Relaxed structures: F-43m CdS(110) on Pnma SrZrO3(001)

2 cells of CdS(110) on 1 of SrZrO3(001), with [001] along [100]; the film is strained by −0.6% and −1.1% in the plane and +0.9% along its normal. The learned potential PET-MAD placed the film on the substrate, for up to three pairs of terminations. DFT then relaxed up to 6 Å on each side of the interface, with the rest of the substrate held and the rest of the film rigid, and the same atoms of each slab alone.

The interface (22 Cd, 42 O, 22 S, 14 Sr and 14 Zr atoms), relaxed in r2SCAN+rVV10:
114
Lattice="5.8258 0 0 0 8.203 0 0 0 56" pbc="T T F"
O 1.919 0.054 7.193
O 1.92 4.051 7.193
O 5.608 6.154 7.696
Sr 3.055 6.155 7.905
Sr 3.083 2.054 8.067
O 5.647 2.052 8.141
Zr 0.242 4.15 8.136
Zr 0.242 8.158 8.135
O 4.127 4.293 9.288
O 4.128 8.012 9.289
O 1.122 4.355 9.89
O 1.123 7.947 9.887
O 2.739 2.052 10.56
Zr 2.95 0.008 10.96
Sr 0.183 2.052 11.021
Zr 2.95 4.094 10.961
Sr 5.63 6.154 10.994
O 3.033 6.153 11.37
O 4.588 0.313 12.213
O 4.588 3.789 12.213
O 1.675 0.313 12.649
O 1.675 3.789 12.649
O 0.107 6.152 13.456
Sr 3.091 2.051 13.841
Zr 0 0 13.876
Zr 0 4.102 13.876
Sr 2.735 6.152 13.912
O 5.718 2.051 14.297
O 4.151 4.414 15.104
O 4.151 7.89 15.104
O 1.238 4.414 15.54
O 1.238 7.89 15.54
O 2.806 2.051 16.347
Sr 5.648 6.152 16.732
Zr 2.913 0 16.767
Sr 0.178 2.051 16.803
Zr 2.913 4.102 16.767
O 3.02 6.152 17.188
O 4.588 0.313 17.995
O 4.588 3.789 17.995
O 1.675 0.313 18.431
O 1.675 3.789 18.431
O 0.107 6.152 19.238
Sr 3.091 2.051 19.623
Zr 0 0 19.658
Zr 0 4.102 19.658
Sr 2.735 6.152 19.694
O 5.718 2.051 20.079
O 4.151 4.414 20.886
O 4.151 7.89 20.886
O 1.253 4.387 21.336
O 1.253 7.918 21.336
O 2.831 2.051 22.12
Sr 5.616 6.152 22.438
Sr 0.221 2.051 22.518
Zr 2.906 0.011 22.583
Zr 2.907 4.09 22.583
O 3.004 6.152 22.98
O 4.755 0.206 23.59
O 4.755 3.895 23.591
O 1.826 0.369 24.337
O 1.826 3.732 24.337
O 0.285 6.152 24.989
Zr 5.744 4.105 25.294
Zr 5.744 8.198 25.294
Sr 2.731 6.152 25.511
O 5.561 2.05 25.74
Sr 2.942 2.049 25.888
O 4.238 4.511 26.497
O 4.237 7.794 26.497
S 1.308 4.188 27.764
Cd 5.242 6.152 27.8
S 1.307 8.113 27.764
Cd 5.808 2.05 28.071
S 4.085 2.047 29.855
Cd 2.662 4.15 29.868
Cd 2.662 8.147 29.868
S 4.144 6.149 30.039
S 1.23 0.031 31.971
Cd 5.524 2.045 31.96
S 1.23 4.058 31.971
Cd 5.657 6.146 32.049
S 4.13 2.044 34.065
Cd 2.649 4.094 34.066
S 4.13 6.145 34.065
Cd 2.649 8.195 34.066
Cd 5.562 2.043 36.157
S 1.218 4.095 36.156
Cd 5.562 6.145 36.157
S 1.218 8.196 36.156
S 4.13 2.044 38.246
Cd 2.649 4.094 38.247
S 4.13 6.145 38.246
Cd 2.649 8.195 38.247
Cd 5.562 2.043 40.337
S 1.218 4.095 40.336
Cd 5.562 6.145 40.337
S 1.218 8.196 40.336
S 4.13 2.044 42.427
Cd 2.649 4.094 42.428
S 4.13 6.145 42.427
Cd 2.649 8.195 42.428
S 1.263 0.006 44.549
Cd 5.609 2.056 44.458
S 1.263 4.108 44.549
Cd 5.609 6.157 44.458
S 4.144 2.068 46.532
S 4.144 6.17 46.532
Cd 2.671 0.017 46.715
Cd 2.671 4.119 46.715
Cd 0.173 2.072 48.174
Cd 0.173 6.174 48.174
S 1.344 0.021 48.837
S 1.344 4.122 48.837

The strained slab of F-43m CdS(110) alone (22 Cd and 22 S atoms), relaxed in r2SCAN+rVV10:
44
Lattice="5.8258 0 0 0 8.203 0 0 0 34.56" pbc="T T F"
S 1.293 0.001 6.69
S 1.293 4.102 6.69
Cd 0.121 2.052 7.352
Cd 0.121 6.154 7.352
Cd 2.619 4.099 8.812
Cd 2.619 8.2 8.812
S 4.092 2.049 8.995
S 4.092 6.15 8.994
S 1.212 4.087 10.978
S 1.212 8.189 10.978
Cd 5.558 2.036 11.068
Cd 5.558 6.137 11.068
S 4.079 2.024 13.099
Cd 2.597 4.074 13.1
S 4.079 6.125 13.099
Cd 2.597 8.175 13.1
Cd 5.51 2.023 15.19
S 1.166 4.075 15.189
Cd 5.51 6.125 15.19
S 1.166 8.176 15.189
S 4.079 2.024 17.279
Cd 2.597 4.074 17.28
S 4.079 6.125 17.279
Cd 2.597 8.175 17.28
Cd 5.51 2.023 19.371
S 1.166 4.075 19.37
Cd 5.51 6.125 19.371
S 1.166 8.176 19.37
S 4.079 2.024 21.46
Cd 2.597 4.074 21.461
S 4.079 6.125 21.46
Cd 2.597 8.175 21.461
Cd 5.558 2.035 23.491
Cd 5.558 6.137 23.491
S 1.211 4.087 23.582
S 1.211 8.189 23.582
S 4.092 2.048 25.565
S 4.092 6.15 25.565
Cd 2.619 4.099 25.748
Cd 2.619 8.2 25.748
Cd 0.121 2.052 27.207
Cd 0.121 6.154 27.207
S 1.292 0.001 27.87
S 1.292 4.102 27.87

The interface (22 Cd, 42 O, 22 S, 14 Sr and 14 Zr atoms), relaxed in r2SCAN+rVV10:
114
Lattice="5.8258 0 0 0 8.203 0 0 0 56" pbc="T T F"
O 3.854 0.058 7.174
O 1.856 3.995 7.297
O 0.119 6.17 7.849
Sr 2.794 6.202 8.131
Sr 2.951 2.092 8.223
Zr 5.497 8.143 8.199
Zr 0.204 4.144 8.287
O 5.69 2.047 8.411
O 4.084 4.371 9.373
O 1.447 8.005 9.638
O 4.395 7.757 9.763
O 1.12 4.295 10.033
O 2.854 2.05 10.728
Sr 0.147 2.05 11.122
Zr 2.958 4.105 11.114
Sr 5.743 6.191 11.128
Zr 2.89 8.201 11.128
O 2.907 6.142 11.549
O 4.588 0.313 12.359
O 4.588 3.789 12.359
O 1.675 0.313 12.795
O 1.675 3.789 12.795
O 0.107 6.152 13.602
Zr 0 0 14.022
Sr 3.091 2.051 13.987
Zr 0 4.102 14.022
Sr 2.735 6.152 14.058
O 5.718 2.051 14.443
O 4.151 4.414 15.25
O 4.151 7.89 15.25
O 1.238 4.414 15.686
O 1.238 7.89 15.686
O 2.806 2.051 16.493
Zr 2.913 0 16.913
Sr 0.178 2.051 16.949
Zr 2.913 4.102 16.913
Sr 5.648 6.152 16.878
O 3.02 6.152 17.334
O 4.588 0.313 18.141
O 4.588 3.789 18.141
O 1.675 0.313 18.577
O 1.675 3.789 18.577
O 0.107 6.152 19.384
Zr 0 0 19.804
Sr 3.091 2.051 19.769
Zr 0 4.102 19.804
Sr 2.735 6.152 19.84
O 5.718 2.051 20.225
O 4.151 4.414 21.032
O 4.151 7.89 21.032
O 1.262 7.89 21.423
O 1.223 4.352 21.488
O 3.006 2.052 22.297
Zr 2.918 0.001 22.69
Sr 0.055 2.031 22.726
Zr 2.883 4.095 22.691
Sr 5.684 6.162 22.683
O 2.901 6.143 23.064
O 4.665 3.947 23.834
O 1.484 0.48 24.106
O 4.432 0.073 24.156
O 1.7 3.766 24.416
O 0.244 6.145 25.262
Zr 5.722 4.098 25.532
Sr 2.881 6.179 25.545
Zr 0.241 0.018 25.626
Sr 2.99 2.044 25.664
O 5.54 2.012 25.875
O 4.017 4.345 26.601
O 2.046 0.003 26.661
S 0.989 3.984 28.043
S 5.227 7.8 28.102
Cd 5.218 2.103 28.396
Cd 4.691 5.296 28.517
Cd 1.952 7.969 28.895
S 3.202 1.843 29.91
S 3.049 6.032 30.191
Cd 1.862 3.867 30.49
S 0.471 8.079 31.85
Cd 4.59 1.657 32.086
S 0.022 3.916 32.126
Cd 4.697 6.221 32.15
S 3.1 1.897 34.107
Cd 1.618 3.947 34.108
S 3.1 5.998 34.107
Cd 1.618 8.049 34.108
Cd 4.531 1.896 36.198
S 0.187 3.948 36.197
Cd 4.531 5.998 36.198
S 0.187 8.049 36.197
S 3.1 1.897 38.287
Cd 1.618 3.947 38.288
S 3.1 5.998 38.287
Cd 1.618 8.049 38.288
Cd 4.531 1.896 40.379
S 0.187 3.948 40.378
Cd 4.531 5.998 40.379
S 0.187 8.049 40.378
S 3.1 1.897 42.468
Cd 1.618 3.947 42.469
S 3.1 5.998 42.468
Cd 1.618 8.049 42.469
Cd 4.579 1.909 44.499
Cd 4.579 6.01 44.499
S 0.232 3.96 44.59
S 0.232 8.062 44.59
S 3.113 1.921 46.573
S 3.113 6.023 46.573
Cd 1.64 3.972 46.756
Cd 1.64 8.073 46.756
Cd 4.968 1.925 48.215
Cd 4.968 6.027 48.215
S 0.313 3.975 48.878
S 0.313 8.076 48.878
